Relaxed structures: amorphous SiO2/HfO2 with an oxide layer of 75% Zr and 25% W

Each slab has the added oxide between SiO2 below and HfO2 above. Learned potentials melted, quenched and relaxed it. DFT then relaxed only its middle, for up to 12 steps.

A slab (Hf24O114Si24W2Zr6), relaxed in r2SCAN:
170
Lattice="10.5 0 0 0 10.5 0 0 0 30" pbc="T T F"
O 3.78 10.468 5.385
O 1.109 0.936 5.464
O 6.567 9.819 5.644
O 9.047 0.356 5.674
O 8.426 7.992 5.802
Si 2.573 0.771 6.144
Si 8.095 9.594 6.176
Si 10.237 1.318 6.299
O 10.096 2.97 6.309
O 6.473 6.124 6.301
Si 5.128 10.182 6.309
O 3.135 2.263 6.483
O 8.878 5.301 6.548
Si 7.968 6.648 6.658
O 5.051 3.951 6.828
O 5.435 1.147 6.991
O 4.681 8.892 7.194
Si 4.541 2.48 7.279
Si 9.962 4.317 7.271
Si 5.628 5.337 7.451
O 0.673 5.413 7.55
O 2.347 10.496 7.58
O 8.275 9.634 7.789
O 10.433 0.871 7.853
O 2.32 7.533 7.969
O 4.578 6.407 8.059
O 7.896 7.128 8.227
Si 3.906 7.888 8.208
Si 0.96 6.769 8.444
O 10.276 7.886 8.432
O 6.603 4.826 8.65
Si 1.273 0.52 8.684
O 9.624 3.639 8.718
Si 8.754 8.41 8.74
O 4.354 2.448 8.885
O 1.89 1.835 9.414
O 4.315 8.361 9.7
O 0.947 10.061 9.927
Si 3.167 2.644 9.976
O 1.166 6.296 9.996
Si 9.081 3.428 10.213
O 2.628 4.143 10.25
Si 6.582 5.019 10.281
O 8.564 8.719 10.268
O 8.334 1.973 10.445
O 6.139 6.543 10.645
O 8.108 4.644 10.683
Si 4.776 7.374 10.913
Si 2.217 5.53 10.958
O 5.598 4.039 11.129
O 10.355 3.432 11.213
O 3.571 6.357 11.162
O 3.84 2.108 11.346
Si 1.102 10.224 11.545
Si 8.917 8.939 11.817
Si 7.882 1.365 11.916
O 2.615 9.796 11.915
Si 5.12 2.803 12.091
O 10.485 9.213 12.112
O 0.82 1.195 12.17
O 6.356 1.75 12.196
O 4.937 8.32 12.221
O 8.045 10.269 12.152
Si 10.445 2.504 12.548
O 1.633 5.478 12.473
O 8.593 7.537 12.56
O 8.924 2.078 12.957
W 3.761 9.293 13.332
O 4.646 3.2 13.582
O 0.588 3.443 13.685
O 4.218 0.427 13.849
Si 0.999 4.995 13.855
Si 8.948 7.03 14.06
O 2.526 8.52 14.227
O 10.198 5.914 14.301
O 7.713 6.199 14.655
O 9.401 8.364 14.832
O 5.046 8.736 14.854
O 2.344 1.677 15.22
Zr 4.327 2.056 15.193
O 1.833 5.107 15.266
O 6.296 1.706 15.628
O 9.832 1.977 15.693
O 5.266 5.237 15.83
Zr 7.066 5.682 16.442
Zr 8.025 1.805 16.466
Zr 1.026 1.493 16.562
Hf 3.492 5.3 16.614
W 4.763 8.586 16.617
O 3.46 7.4 16.657
Hf 9.945 8.818 16.659
O 3.697 3.294 16.804
Zr 0.176 5.625 16.815
O 0.94 10.078 16.777
O 4.112 10.372 16.828
O 8.232 3.891 16.921
O 0.856 7.316 16.915
O 6.242 7.625 16.973
O 8.846 6.859 17.085
O 8.546 10.363 17.075
O 1.747 4.791 17.97
O 2.06 1.735 18.478
O 7.401 1.822 18.616
O 9.901 1.897 18.611
O 4.347 5.164 18.584
O 7.172 5.417 18.669
O 4.607 8.879 18.694
O 4.62 1.79 18.838
O 9.837 5.274 18.798
O 9.874 8.757 18.814
Hf 3.511 0.106 18.869
Hf 3.319 3.413 18.914
O 7.392 8.791 18.989
Hf 8.469 0.01 19.144
Hf 8.451 3.639 19.061
Hf 8.437 7.062 19.178
O 1.81 10.286 20
O 1.745 7.009 20.08
Hf 0.652 1.758 20.164
Zr 0.79 5.287 20.247
Hf 5.652 5.401 20.22
Hf 5.969 1.851 20.321
Hf 0.707 8.642 20.334
Hf 5.823 8.708 20.321
O 1.822 3.505 20.351
O 7.003 3.617 20.443
O 7.006 0.131 20.549
O 7.002 6.966 20.6
O 4.476 0.026 20.707
O 9.821 0.113 20.705
O 9.769 3.468 20.686
O 4.485 3.571 20.697
O 4.547 7.047 20.782
O 9.759 7.012 20.756
O 0.41 1.787 22.379
O 5.663 1.787 22.385
O 0.413 5.283 22.377
O 5.663 5.288 22.386
O 0.412 8.784 22.379
O 5.666 8.784 22.383
O 3.138 1.79 22.581
O 8.383 1.788 22.573
O 3.136 5.29 22.579
O 8.386 5.29 22.572
O 3.135 8.791 22.581
O 8.387 8.788 22.573
Hf 4.252 0.04 22.872
Hf 9.501 0.04 22.861
Hf 4.252 3.541 22.87
Hf 9.5 3.539 22.859
Hf 4.25 7.041 22.871
Hf 9.502 7.039 22.86
Hf 1.664 1.788 23.965
Hf 6.917 1.786 23.967
Hf 1.664 5.287 23.965
Hf 6.919 5.289 23.966
Hf 1.662 8.788 23.967
Hf 6.92 8.785 23.967
O 0.371 0.038 24.334
O 5.625 0.038 24.342
O 0.371 3.539 24.333
O 5.624 3.541 24.342
O 0.37 7.039 24.334
O 5.624 7.043 24.341
O 2.811 0.039 24.396
O 8.067 0.037 24.388
O 2.812 3.539 24.393
O 8.065 3.539 24.385
O 2.81 7.039 24.394
O 8.067 7.037 24.39

A slab (Hf24O114Si24W2Zr6), relaxed in r2SCAN:
170
Lattice="10.5 0 0 0 10.5 0 0 0 30" pbc="T T F"
O 0.8 4.905 5.429
O 2.121 7.28 5.412
O 3.674 9.359 5.718
O 4.831 1.484 5.822
O 0.813 2.128 5.774
O 10.127 7.461 5.784
O 3.021 3.514 5.889
Si 0.868 6.426 5.996
O 6.137 9.443 6.053
Si 1.425 3.586 6.177
O 0.05 10.174 6.187
Si 4.831 10.38 6.296
Si 3.241 7.932 6.384
Si 4.372 2.923 6.578
O 5.405 4.219 6.562
O 4.287 6.705 6.569
Si 9.913 8.779 6.737
O 6.742 6.724 6.805
Si 0.687 0.964 6.924
Si 6.857 8.357 7.049
O 8.355 8.876 6.967
Si 5.452 5.758 7.176
O 1.055 6.288 7.615
O 2.126 0.716 7.666
O 1.073 3.748 7.752
O 2.691 8.242 7.902
O 4.603 10.493 7.889
O 10.264 1.556 8.148
O 4.023 2.496 8.121
O 0.096 8.623 8.199
Si 3.498 0.993 8.519
Si 1.317 7.613 8.505
O 6.269 8.581 8.535
O 5.309 5.519 8.782
Si 0.381 2.865 8.907
O 9.617 3.486 9.714
O 7.085 3.813 9.749
O 7.482 6.44 9.803
Si 6.4 5.243 9.924
Si 7.099 8.017 9.865
O 3.367 0.992 10.117
O 1.438 2.626 10.096
O 1.347 7.477 10.088
O 8.461 8.797 10.234
Si 8.316 3.226 10.628
O 3.564 8.774 10.759
O 7.944 1.66 10.896
O 3.247 6.062 10.968
Si 2.623 2.106 11.055
Si 2.558 7.53 11.147
O 6.016 8.066 11.096
O 5.683 0.178 11.192
O 3.582 3.39 11.401
O 5.616 5.246 11.352
Si 4.926 9.269 11.508
O 10.261 10.366 11.623
Si 9.148 9.171 11.689
Si 4.04 4.885 11.762
Si 7.064 0.717 11.889
O 8.372 4.089 12.024
O 2.131 1.381 12.408
O 7.883 9.926 12.425
O 9.689 7.909 12.531
O 2.026 7.685 12.643
O 10.27 2.8 13.078
O 4.795 8.931 13.055
Zr 0.371 0.879 13.194
O 6.761 1.606 13.203
Zr 5.355 6.965 13.226
O 4.143 5.327 13.296
Si 9.191 3.945 13.437
O 7.064 6.578 13.946
Zr 0.577 7.565 14.001
O 9.559 5.354 14.191
O 0.309 9.646 14.293
Si 7.536 1.759 14.612
O 8.253 3.253 14.653
O 8.842 0.811 14.822
O 1.964 5.863 14.838
O 4.586 7.347 15.068
Hf 8.162 6.405 15.515
Si 3.114 6.825 15.583
O 9.638 7.749 15.625
O 2.131 8.158 15.585
O 7.247 9.226 15.725
O 6.44 1.704 15.765
O 0.652 2.885 15.752
O 3.924 3.081 15.768
Hf 9.424 9.727 16.009
O 4.64 10.29 16.022
Zr 2.034 4.192 16.257
W 4.693 1.707 16.607
O 7.943 4.864 16.695
W 5.79 8.688 16.709
O 0.679 10.458 16.704
Hf 9.511 3.493 16.794
O 3.49 5.766 16.755
Zr 2.66 9.724 16.871
O 6.606 7.03 16.976
O 0.348 5.037 17.083
O 3.062 1.185 17.327
O 4.045 8.271 17.43
O 9.421 1.905 17.981
O 5.408 2.194 18.114
O 9.2 9.577 18.132
O 6.189 9.454 18.231
O 2.439 3.988 18.355
O 9.089 6.875 18.566
Hf 0.186 0.354 18.719
O 5.59 4.721 18.678
O 1.899 9.589 18.726
O 9.119 4.311 18.75
Hf 7.421 5.622 18.757
Hf 3.776 5.651 18.822
O 2.018 6.71 18.78
Hf 0.239 5.827 19.072
O 6.984 7.258 19.853
O 0.522 1.969 19.968
O 4.125 7.237 20.025
Zr 8.959 8.465 20
O 7.323 2.024 20.111
Hf 5.636 3.075 20.085
Hf 9.052 2.915 20.163
Hf 2.268 3.028 20.179
Hf 2.265 8.25 20.172
Hf 5.603 8.732 20.192
O 3.919 2.028 20.255
O 0.279 7.402 20.389
O 10.47 9.919 20.498
O 0.443 4.509 20.58
O 7.402 4.539 20.555
O 3.713 4.582 20.575
O 3.824 9.653 20.626
O 7.358 9.683 20.653
O 2.077 3.355 22.222
O 5.574 3.356 22.224
O 9.076 3.351 22.226
O 2.076 8.603 22.238
O 5.575 8.604 22.238
O 9.075 8.6 22.236
O 2.077 0.629 22.425
O 5.579 0.629 22.427
O 9.077 0.624 22.43
O 2.076 5.881 22.423
O 5.582 5.881 22.428
O 9.079 5.879 22.424
Hf 0.327 4.766 22.708
Hf 3.828 4.769 22.708
Hf 7.329 4.767 22.711
Hf 0.328 10.014 22.721
Hf 3.827 10.016 22.721
Hf 7.326 10.014 22.723
Hf 2.078 2.105 23.807
Hf 5.578 2.104 23.808
Hf 9.078 2.1 23.81
Hf 2.078 7.348 23.817
Hf 5.579 7.35 23.819
Hf 9.079 7.347 23.817
O 0.328 0.956 24.24
O 3.828 0.958 24.238
O 7.328 0.955 24.243
O 0.33 3.395 24.179
O 3.824 3.397 24.179
O 7.323 3.393 24.181
O 0.327 6.201 24.239
O 3.827 6.202 24.237
O 7.333 6.2 24.241
O 0.328 8.642 24.193
O 3.826 8.642 24.193
O 7.323 8.641 24.195

A slab (Hf24O114Si24W2Zr6), relaxed in r2SCAN:
170
Lattice="10.5 0 0 0 10.5 0 0 0 30" pbc="T T F"
O 8.537 1.519 5.411
O 7.627 9.33 5.447
O 7.318 6.586 5.513
O 9.685 7.836 5.643
O 8.149 4.062 5.686
O 0.241 3.421 5.754
O 1.026 5.926 5.917
Si 7.677 0.293 6.142
Si 9.214 2.897 6.07
O 5.529 4.662 6.058
Si 8.112 7.9 6.077
Si 7.079 5.138 6.248
O 2.837 4.144 6.305
Si 0.442 7.311 6.496
O 6.146 0.677 6.575
Si 1.261 4.443 6.555
O 1.574 8.473 6.762
Si 4.309 4.074 6.984
O 4.557 2.524 7.296
O 8.451 0.153 7.56
O 9.367 2.627 7.668
O 7.882 7.853 7.698
O 7.405 5.312 7.839
Si 5.653 1.527 7.895
O 10.353 6.924 7.947
O 3.285 7.091 8.06
Si 2.449 8.462 8.145
O 0.984 4.418 8.175
Si 8.473 1.536 8.428
O 4.376 4.827 8.418
O 7.002 2.208 8.498
O 3.362 9.729 8.493
Si 7.291 6.694 8.688
O 5.745 7.101 8.836
Si 4.351 6.326 8.994
O 5.115 0.755 9.232
Si 0.149 7.585 9.442
O 1.467 8.499 9.404
O 9.069 0.955 9.818
Si 0.876 4.662 9.785
Si 3.983 10.291 9.865
O 9.588 8.669 10.041
O 7.929 6.47 10.115
O 0.724 6.253 10.205
O 2.258 3.996 10.341
O 4.1 6.438 10.576
O 2.832 0.527 10.714
O 10.114 4.148 10.72
O 4.52 9.073 10.796
Si 9.455 10.169 10.758
O 0.355 0.094 11.444
Si 4.68 7.642 11.532
Si 2.866 3.373 11.723
Si 7.442 6.423 11.664
O 4.278 2.567 11.768
Si 1.755 0.706 11.913
O 6.297 7.579 11.887
O 8.318 9.99 11.879
O 6.682 5.085 12.143
O 1.717 2.318 12.236
Si 9.75 4.802 12.195
O 8.941 6.261 12.317
O 3.139 4.671 12.665
O 3.723 7.393 12.813
O 5.587 0.489 12.996
O 8.786 3.756 12.961
O 0.625 5.106 13.006
O 1.271 7.75 12.977
Si 5.004 1.993 13.139
W 2.151 6.19 13.225
O 2.195 0.026 13.317
O 6.278 2.934 13.434
Si 7.261 4.184 13.394
Zr 7.312 10.086 13.557
O 7.821 8.265 14.333
O 8.407 1.06 14.385
O 3.918 2.125 14.355
Hf 2.315 8.906 14.451
O 7.328 5.038 14.778
O 2.453 6.298 14.911
O 4.145 8.499 15.142
Zr 2.435 1.788 15.597
O 0.74 8.388 15.638
Zr 8.458 7.07 15.684
O 6.613 0.036 15.764
Si 7.645 1.341 15.777
O 0.621 2.97 15.828
O 10.136 5.658 15.835
O 6.811 2.684 16.003
O 2.192 10.381 16.056
O 4.537 5.165 16.538
Zr 4.764 7.278 16.519
O 6.752 6.571 16.626
Hf 6.575 4.453 16.767
W 10.488 4.266 16.925
O 8.463 1.075 17.168
O 8.537 8.411 17.2
O 3.182 2.257 17.295
O 8.679 4.278 17.424
Hf 1.34 8.889 17.394
O 2.921 7.617 17.502
O 1.489 4.862 17.716
Zr 6.679 10.104 17.772
O 5.288 8.733 17.927
Hf 3.639 4.836 18.395
O 5.575 1.023 18.472
O 5.565 3.828 18.515
O 0.124 2.784 18.639
O 0.38 7.436 18.619
O 0.139 10.08 18.732
O 4.997 6.425 18.808
O 2.834 9.962 18.874
Hf 9.223 1.329 19.055
Hf 3.691 1.374 19.091
Hf 9.092 8.375 19.148
Hf 3.743 8.072 19.398
O 8.014 10.073 19.363
O 2.966 3.375 19.622
O 2.775 6.15 19.755
O 7.979 6.888 19.766
O 7.965 2.518 19.918
Zr 6.144 2.961 20.346
Hf 1.122 3.01 20.425
Hf 6.21 6.563 20.468
Hf 1.017 6.679 20.466
Hf 1.257 10.079 20.518
O 2.273 1.263 20.602
O 4.873 1.554 20.846
O 5.13 8.186 20.849
O 2.281 8.36 20.782
O 10.311 1.295 20.863
O 0.251 4.837 20.85
O 10.232 8.393 20.936
O 5.403 4.804 20.961
O 1.058 3.083 22.593
O 6.305 3.088 22.572
O 1.056 6.587 22.595
O 6.303 6.592 22.574
O 1.058 10.09 22.594
O 6.303 10.098 22.57
O 3.776 3.09 22.776
O 9.03 3.084 22.78
O 3.774 6.591 22.772
O 9.031 6.588 22.783
O 3.774 10.091 22.774
O 9.03 10.087 22.778
Hf 4.893 1.341 23.055
Hf 10.148 1.336 23.075
Hf 4.892 4.841 23.055
Hf 10.145 4.836 23.077
Hf 4.891 8.342 23.053
Hf 10.146 8.339 23.077
Hf 2.312 3.087 24.174
Hf 7.553 3.086 24.161
Hf 2.313 6.589 24.175
Hf 7.554 6.589 24.162
Hf 2.313 10.089 24.175
Hf 7.554 10.09 24.159
O 6.261 1.345 24.531
O 6.26 4.843 24.529
O 6.261 8.348 24.524
O 1.017 1.34 24.552
O 3.462 1.338 24.592
O 8.703 1.335 24.593
O 1.016 4.838 24.552
O 3.46 4.84 24.59
O 8.7 4.836 24.593
O 1.017 8.34 24.552
O 3.461 8.339 24.591
O 8.701 8.339 24.595

A slab (Hf24O114Si24W2Zr6), relaxed in r2SCAN:
170
Lattice="10.5 0 0 0 10.5 0 0 0 30" pbc="T T F"
O 0.289 7.352 5.459
O 8.168 8.371 5.458
O 7.539 0.433 5.618
O 5.524 9.154 5.589
O 8.546 5.795 5.667
O 2.95 8.216 5.664
O 7.878 3.098 5.993
Si 9.219 7.242 5.992
Si 7.068 9.426 6.059
O 3.415 0.221 6.32
Si 4.06 9.236 6.319
O 9.895 1.526 6.386
O 10.325 4.081 6.364
Si 1.636 7.568 6.386
Si 8.265 1.59 6.495
O 1.94 2.366 6.513
Si 8.732 4.411 6.486
Si 0.412 2.685 6.929
O 2.099 6.208 7.159
Si 2.875 1.327 7.364
O 9.375 7.399 7.61
O 1.203 8.597 7.575
O 7.112 9.356 7.691
O 4.313 8.902 7.87
O 4.19 2.051 8.009
O 8.316 4.594 8.03
O 7.849 1.303 8.073
O 9.588 9.929 8.323
Si 10.303 8.498 8.373
O 1.874 0.763 8.554
O 0.317 2.795 8.558
O 5.764 4.244 8.559
O 3.12 4.274 8.584
Si 2.657 5.803 8.633
Si 8.041 10.284 8.659
Si 4.426 3.384 8.912
O 3.954 6.67 9.089
Si 7.211 4.511 9.153
Si 4.225 8.255 9.353
Si 1.016 1.777 9.587
O 1.543 5.944 9.77
O 10.43 7.99 9.902
O 7.306 5.917 9.963
O 5.535 8.611 10.231
O 7.652 10.109 10.195
O 3.039 8.837 10.326
O 0.103 0.727 10.429
O 7.878 3.66 10.422
O 4.523 2.932 10.456
Si 0.456 6.666 10.701
O 1.605 2.761 10.768
O 9.8 5.558 10.94
Si 8.267 5.131 11.062
Si 6.764 9.133 11.136
O 3.928 0.538 11.42
O 7.546 7.802 11.609
Si 3.162 9.638 11.74
Si 4.333 2.072 11.811
Si 0.275 0.355 11.983
O 0.984 7.156 12.139
O 1.59 9.874 12.266
Si 1.592 2.887 12.434
O 7.719 5.379 12.55
O 6.529 9.869 12.562
O 9.583 9.962 12.573
O 5.675 2.276 12.67
O 3.147 2.584 12.773
O 0.557 1.675 12.86
Si 7.639 6.946 12.954
O 3.857 8.864 12.964
O 1.196 4.084 13.406
O 9.032 7.34 13.632
Zr 0.231 8.301 13.567
Zr 7.895 10.407 14.043
O 6.464 7.027 14.086
Si 6.138 2.646 14.187
O 7.497 1.77 14.388
Zr 5.098 8.523 14.516
O 6.355 4.173 14.56
O 9.355 4.698 14.955
O 9.555 9.544 15.01
O 4.926 2.152 15.186
O 6.518 9.658 15.209
Zr 0.561 3.876 15.395
O 0.821 7.739 15.405
Zr 7.672 5.331 15.531
O 3.818 8.015 15.891
O 10.217 2.186 16.041
O 2.29 2.238 16.063
O 8.563 7.154 16.318
W 9.726 8.459 16.599
W 3.939 2.093 16.753
O 1.042 9.851 16.851
O 4.502 0.386 17.019
O 1.143 4.896 16.976
Hf 2.218 8.146 17.103
O 7.546 4.6 17.285
Zr 0.663 1.261 17.425
O 8.627 9.596 17.396
O 4.432 3.692 17.452
O 0.203 7.774 18.009
O 2.71 6.61 18.543
O 3.038 1.56 18.558
O 2.99 9.158 18.63
O 0.807 2.868 18.726
O 6.158 6.549 18.728
O 9.596 1.01 18.754
O 6.298 1.279 18.836
Hf 4.458 5.346 18.919
O 6.145 9.275 18.884
Hf 1.1 4.962 19.05
Hf 7.866 10.422 19.09
Hf 4.497 10.456 19.122
Hf 7.736 5.151 19.179
O 9.683 5.747 19.167
O 3.003 4.246 19.691
O 5.847 4.193 19.797
O 8.222 3.44 20.087
O 8.259 8.786 20.184
Hf 9.916 7.548 20.343
Hf 6.19 7.82 20.337
Hf 9.928 2.318 20.361
Hf 2.454 2.446 20.38
Hf 6.397 2.423 20.43
Hf 2.674 7.911 20.373
O 0.903 8.811 20.454
O 1.158 6.343 20.75
O 4.454 6.444 20.711
O 4.433 9.036 20.693
O 4.452 1.394 20.751
O 7.81 6.395 20.849
O 7.987 1.04 20.86
O 1.023 1.095 20.863
O 0.795 3.745 20.85
O 2.732 2.276 22.486
O 6.229 2.273 22.485
O 9.732 2.271 22.485
O 2.725 7.525 22.481
O 6.231 7.522 22.483
O 9.734 7.522 22.483
O 2.73 4.998 22.676
O 6.232 4.997 22.676
O 9.731 4.993 22.672
O 6.231 10.246 22.675
O 9.731 10.246 22.674
O 2.732 10.25 22.677
Hf 0.982 0.866 22.968
Hf 4.482 0.867 22.969
Hf 7.982 0.864 22.967
Hf 0.98 6.116 22.965
Hf 4.481 6.114 22.964
Hf 7.983 6.113 22.965
Hf 2.73 3.531 24.069
Hf 6.231 3.529 24.068
Hf 9.731 3.529 24.067
Hf 2.729 8.779 24.065
Hf 6.23 8.779 24.064
Hf 9.731 8.778 24.066
O 0.981 2.238 24.44
O 4.482 2.239 24.441
O 7.981 2.237 24.437
O 0.981 7.487 24.439
O 4.477 7.489 24.432
O 7.983 7.487 24.435
O 0.979 4.68 24.494
O 4.48 4.681 24.494
O 7.982 4.68 24.495
O 0.98 9.93 24.495
O 4.481 9.929 24.494
O 7.98 9.928 24.494

A slab (Hf24O114Si24W2Zr6), relaxed in r2SCAN:
170
Lattice="10.5 0 0 0 10.5 0 0 0 30" pbc="T T F"
O 8.62 4.161 5.384
O 0.747 5.16 5.542
O 5.714 4.137 5.577
O 2.702 7.331 5.67
O 5.277 7.773 5.856
O 3.892 2.138 6.004
O 7.341 6.293 5.993
Si 7.195 4.681 6.055
Si 10.064 4.243 6.204
O 3.81 9.864 6.181
O 3.202 4.806 6.293
Si 2.022 5.938 6.259
Si 4.367 3.67 6.427
Si 3.845 8.242 6.424
O 0.061 2.708 6.553
O 7.486 8.92 6.642
Si 6.628 7.547 6.71
O 9.301 0.423 6.822
Si 3.911 0.792 6.962
Si 8.727 9.537 7.473
O 7.202 4.192 7.592
O 1.394 6.51 7.642
O 9.757 8.275 7.556
Si 9.943 1.676 7.677
O 9.688 4.899 7.655
O 2.667 0.768 7.973
O 5.21 1.019 7.958
O 4.679 3.568 8.016
O 3.847 7.892 8.028
O 6.277 7.185 8.277
Si 0.535 7.675 8.362
Si 8.517 4.153 8.512
O 8.979 2.593 8.629
O 1.433 8.998 8.606
O 0.371 0.977 8.809
Si 5.148 2.332 8.945
O 8.257 10.079 8.924
Si 1.675 0.043 9.01
Si 4.896 7.31 9.135
O 8.332 5.04 9.811
O 10.367 7.201 9.761
O 4.345 6.009 9.897
O 6.348 2.767 10.045
O 4.051 1.788 10.074
O 5.095 8.414 10.287
Si 8.149 10.343 10.467
O 2.099 0.097 10.555
O 6.556 0.05 10.72
O 9.124 1.042 10.904
O 1.879 6.242 10.858
Si 3.353 5.689 11.149
Si 3.358 0.862 11.195
O 3.182 4.081 11.182
Si 0.434 6.824 11.225
O 8.587 9.044 11.312
Si 8.328 5.422 11.358
Si 5.557 9.472 11.402
Si 6.601 2.91 11.707
O 7.561 6.759 11.775
O 9.893 5.663 11.859
O 4.28 10.273 11.924
O 7.462 4.256 12.042
O 0.593 8.042 12.25
Si 9.087 1.571 12.446
O 2.868 1.791 12.444
Si 7.806 8.203 12.449
O 5.196 3.034 12.48
Si 3.601 3.263 12.499
O 7.454 1.815 12.573
O 3.814 6.144 12.621
O 9.823 2.974 12.684
O 6.315 8.799 12.659
O 9.729 0.413 13.37
O 8.719 8.327 13.766
Zr 0.359 9.33 13.754
O 2.989 3.777 13.881
Zr 9.914 4.259 14.215
Zr 2.862 5.949 14.401
O 1.907 10.437 14.49
O 0.944 5.428 14.576
O 8.614 5.943 14.642
O 2.449 7.878 14.553
Zr 2.482 1.868 15.083
O 0.674 2.705 15.1
O 4.462 2.442 15.61
W 8.883 7.433 15.621
O 10.38 8.535 15.574
O 9.041 3.677 15.949
O 4.105 5.274 15.886
Hf 2.823 9.093 16.077
O 4.74 9.143 16.109
O 7.417 8.225 16.24
O 6.765 0.856 16.702
O 2.604 0.616 16.8
O 2.418 3.316 16.766
W 4.386 3.742 16.855
Zr 0.325 3.231 17.077
O 6.178 3.844 17.096
O 9.457 6.578 17.114
Hf 7.725 2.481 17.2
O 9.587 1.565 17.27
Hf 6.191 9.598 17.348
O 2.505 7.566 17.359
O 4.333 2.518 18.495
O 8.756 4.099 18.532
O 4.006 4.993 18.541
O 0.932 4.748 18.585
O 8.307 9.8 18.58
O 4.466 10.229 18.632
O 0.989 2.146 18.735
Hf 2.451 6.285 18.82
Zr 2.833 0.981 18.854
O 1.034 10.121 18.858
Hf 9.582 5.928 19.03
Hf 9.745 0.709 19.096
O 6.09 8.289 19.068
O 7.679 1.857 19.159
O 0.63 7.147 19.548
O 8.276 6.954 19.982
O 3.075 7.677 20.122
Hf 4.316 3.744 20.166
Hf 7.836 8.826 20.227
Hf 4.62 9.03 20.232
Hf 8.134 3.368 20.344
Hf 1.026 3.426 20.354
Hf 1.211 8.852 20.364
O 2.8 2.348 20.485
O 9.839 2.135 20.605
O 6.258 4.225 20.661
O 2.835 10.155 20.748
O 9.815 4.742 20.809
O 2.657 4.888 20.756
O 9.78 9.756 20.767
O 6.286 10 20.922
O 1.028 3.567 22.457
O 4.527 3.572 22.454
O 8.035 3.567 22.457
O 1.032 8.816 22.465
O 4.531 8.82 22.462
O 8.04 8.815 22.465
O 4.531 6.098 22.65
O 1.027 0.844 22.66
O 4.529 0.846 22.654
O 8.032 0.842 22.659
O 1.03 6.094 22.658
O 8.032 6.095 22.654
Hf 2.781 4.984 22.938
Hf 6.28 4.985 22.938
Hf 9.781 4.981 22.942
Hf 2.778 10.232 22.947
Hf 6.279 10.233 22.946
Hf 9.781 10.23 22.951
Hf 1.028 2.321 24.045
Hf 4.528 2.322 24.039
Hf 8.029 2.319 24.043
Hf 1.031 7.567 24.049
Hf 4.533 7.568 24.044
Hf 8.034 7.566 24.048
O 2.778 3.616 24.413
O 6.277 3.615 24.409
O 9.779 3.615 24.418
O 2.78 8.864 24.421
O 6.282 8.864 24.418
O 9.784 8.862 24.427
O 2.779 1.176 24.469
O 6.277 1.175 24.467
O 9.778 1.173 24.473
O 2.784 6.421 24.466
O 6.281 6.422 24.465
O 9.78 6.42 24.47
